Relaxed surfaces of La2YScO6 (P21/c)

Miller indices refer to the conventional cell with roughly a = 8.3 Å, b = 5.8 Å, c = 5.9 Å, beta = 90.2°. A slab's termination, or an adsorbate's site, needn't be the most stable one. Unless it was free, the lattice is the bulk crystal's, which may come from another functional.

A (21-1) slab (16 La, 48 O, 8 Sc and 8 Y atoms), relaxed in r2SCAN:
80
Lattice="8.2861 0 0 0.1957 11.718 0 0 0 27.178" pbc="T T F"
O 1.371 3.248 8.032
O 6.395 5.478 8.3
O 6.266 10.949 8.253
O 2.113 9.331 8.439
O 4.365 7.636 8.84
Y 6.292 1.219 9.128
Y 2.066 1.57 9.059
O 4.255 2.057 9.093
La 0.195 4.671 9.155
La 4.357 10.01 9.18
La 8.32 10.014 9.197
La 4.58 4.417 9.265
Sc 2.385 7.524 9.326
O 0.116 0.613 9.45
Sc 6.269 7.176 9.364
O 0.183 7.385 9.585
O 2.534 5.493 9.936
O 6.796 3.229 10.114
O 6.19 8.999 10.474
O 3 11.43 10.563
O 5.712 6.08 10.913
O 1.792 2.458 11
O 5.992 0.312 11.111
O 2.621 8.382 11.135
O 0.287 10.238 11.608
La 0.052 1.113 11.943
O 0.205 5.203 11.901
La 3.979 1.285 11.991
O 4.347 3.643 11.957
Y 2.253 4.419 11.978
Y 6.483 4.301 12.083
La 0.408 7.545 12.113
Sc 2.394 10.21 12.18
Sc 6.5 10.208 12.171
La 4.572 7.502 12.39
O 4.456 10.085 12.746
O 6.781 8.368 13.227
O 1.874 0.243 13.286
O 2.86 6.139 13.261
O 7.129 2.623 13.393
O 1.686 8.99 13.785
O 5.955 5.474 13.917
O 6.94 11.37 13.892
O 2.033 3.245 13.951
O 4.359 1.528 14.432
La 4.242 4.11 14.788
Sc 2.315 1.405 15.007
Sc 6.421 1.403 14.998
La 0.12 4.068 15.065
Y 2.331 7.312 15.095
Y 6.562 7.194 15.2
O 4.467 7.97 15.221
La 4.836 10.328 15.187
La 0.476 10.5 15.235
O 0.324 6.409 15.277
O 0.242 1.375 15.57
O 6.194 3.231 16.043
O 2.823 11.301 16.067
O 7.023 9.155 16.178
O 3.102 5.533 16.265
O 5.814 0.183 16.615
O 2.625 2.614 16.704
O 2.019 8.384 17.064
O 6.28 6.12 17.242
O 0.345 4.228 17.593
O 0.412 10.999 17.728
Sc 2.546 4.437 17.814
Sc 6.43 4.089 17.852
La 4.234 7.196 17.913
La 0.495 1.599 17.981
La 4.458 1.603 17.998
La 0.334 6.942 18.023
O 4.56 9.556 18.085
Y 6.748 10.043 18.119
Y 2.523 10.394 18.05
O 4.449 3.977 18.338
O 6.701 2.282 18.739
O 2.549 0.664 18.925
O 2.42 6.135 18.878
O 7.443 8.365 19.146

A (001) slab (8 La, 24 O, 4 Sc and 4 Y atoms), relaxed in r2SCAN:
40
Lattice="5.765 0 0 0 8.3562 0 0 0 27.0159" pbc="T T F"
O 4.804 4.435 8.238
O 4.991 8.34 8.23
O 2.257 6.229 8.751
La 5.63 2.235 8.906
Y 2.968 8.33 9.029
O 3.337 2.259 9.229
Sc 3.03 4.373 9.193
La 5.755 6.279 9.221
O 1.204 0.719 10.23
O 1.184 3.83 10.273
O 3.988 4.724 10.91
O 3.872 7.883 10.894
La 2.695 2.263 11.692
O 0.626 6.292 11.718
Y 5.73 0.08 11.979
Sc 5.756 4.311 11.994
O 5.086 2.28 12.151
La 2.923 6.273 12.396
O 1.677 0.736 13.224
O 1.658 3.867 13.233
O 4.54 4.727 13.783
O 4.56 7.858 13.792
La 0.041 2.322 14.62
O 2.204 6.314 14.865
Y 2.847 0.158 15.037
Sc 2.873 4.283 15.022
O 3.509 2.302 15.298
La 5.578 6.332 15.324
O 0.989 0.712 16.122
O 1.105 3.87 16.106
O 4.067 4.764 16.743
O 4.086 7.875 16.786
La 2.872 2.315 17.795
Sc 0.147 4.221 17.823
O 0.454 6.335 17.787
Y 0.086 0.264 17.987
La 2.747 6.359 18.11
O 5.14 2.365 18.265
O 2.108 0.254 18.786
O 1.922 4.159 18.778

A (211) slab (16 La, 48 O, 8 Sc and 8 Y atoms), relaxed in r2SCAN:
80
Lattice="8.2861 0 0 -0.3328 11.8115 0 0 0 26.8351" pbc="T T F"
O 5.977 3.259 8.087
O 1.695 5.209 8.209
O 6.064 9.65 8.196
O 1.586 11.399 8.195
O 4.061 6.941 8.273
La 4.091 4.548 8.689
La 8.026 4.303 8.909
Y 2.026 7.246 8.969
Y 5.984 7.63 9.01
Sc 2.107 1.26 9.153
Sc 6.19 1.619 9.212
La -0.123 10.284 9.231
La 4.086 10.447 9.235
O 4.258 0.936 9.254
O 0.084 1.937 9.25
O -0.118 7.683 9.421
O 5.923 5.52 9.898
O 2.201 9.296 10.139
O 2.83 3.13 10.177
O 6.389 11.599 10.284
O 5.388 8.734 10.79
O 1.845 0.355 10.931
O 2.36 6.463 10.921
O 5.99 2.501 10.989
O 0.022 4.328 11.222
La 3.96 1.529 11.826
La 8.224 1.609 11.793
Y 2.112 4.467 11.868
Y 6.233 4.565 11.92
O -0.16 9.789 11.861
La 0.22 7.443 12.009
Sc 1.884 10.344 11.965
Sc 6.076 10.404 11.952
O 3.95 10.932 12.001
La 4.158 7.366 12.251
O 4.162 4.759 12.641
O 1.756 2.593 13.011
O 6.518 6.56 12.971
O 2.319 8.618 13.116
O 7.003 0.173 13.23
O 1.41 5.889 13.606
O 5.762 9.255 13.719
O 6.657 3.47 13.824
O 1.563 11.313 13.864
O 4.251 1.303 14.194
La 3.922 10.507 14.584
O 4.13 6.942 14.834
La 7.861 10.431 14.826
Y 2.18 1.497 14.915
Sc 2.004 7.469 14.883
Sc 6.197 7.53 14.871
Y 6.301 1.596 14.967
La 0.189 4.453 15.042
La 4.454 4.533 15.01
O -0.045 8.084 14.974
O 0.106 1.734 15.614
O 2.424 3.562 15.846
O 6.568 5.707 15.905
O 5.721 11.411 15.914
O 2.692 9.139 16.045
O 1.691 6.274 16.551
O 5.584 2.932 16.658
O 5.88 8.577 16.696
O 2.49 0.542 16.937
O -0.088 10.191 17.414
O 0.043 4.125 17.585
Sc 2.223 4.443 17.623
O 4.155 5.126 17.582
La 3.994 7.427 17.6
La -0.083 7.589 17.604
Sc 6.306 4.802 17.682
Y 2.097 10.244 17.825
La 0.387 1.759 17.926
Y 6.055 10.628 17.867
La 4.322 1.515 18.147
O 6.718 0.853 18.626
O 6.495 6.475 18.64
O 2.016 8.224 18.639
O 4.02 10.933 18.562
O 2.436 2.804 18.748

A (010) slab (8 La, 24 O, 4 Sc and 4 Y atoms), relaxed in r2SCAN:
40
Lattice="5.9519 0 0 -0.0955 8.3556 0 0 0 26.6682" pbc="T T F"
O 3.9 4.355 8.222
O 3.692 8.194 8.223
O 5.664 2.191 8.645
La 3.187 2.139 8.919
Y 5.835 0.029 8.999
La 2.766 6.174 8.972
Sc 5.713 4.145 9.144
O 0.295 6.182 9.269
O 1.771 0.635 10.145
O 1.724 3.739 10.204
O 4.988 0.339 10.923
O 4.795 3.824 10.885
O 3.219 6.18 11.218
La 0.356 2.164 11.745
Y 3.019 0.011 11.886
Sc 2.95 4.167 11.911
La 5.623 6.193 11.997
O 2.752 2.167 12.551
O 1.172 7.67 13.047
O 1.218 4.671 13.073
O 4.194 4.671 13.595
O 4.148 7.67 13.621
O 5.728 2.167 14.117
La 2.647 6.193 14.672
Y 0.044 0.011 14.782
Sc -0.026 4.167 14.758
La 3.332 2.164 14.924
O 0.243 6.18 15.45
O 2.012 0.339 15.745
O 1.819 3.824 15.783
O 4.747 0.635 16.523
O 4.7 3.739 16.465
O 3.271 6.182 17.399
Sc 2.737 4.145 17.524
Y 2.859 0.029 17.669
La 0.211 2.139 17.749
La 5.742 6.174 17.697
O 2.688 2.191 18.023
O 0.924 4.355 18.447
O 0.716 8.194 18.445
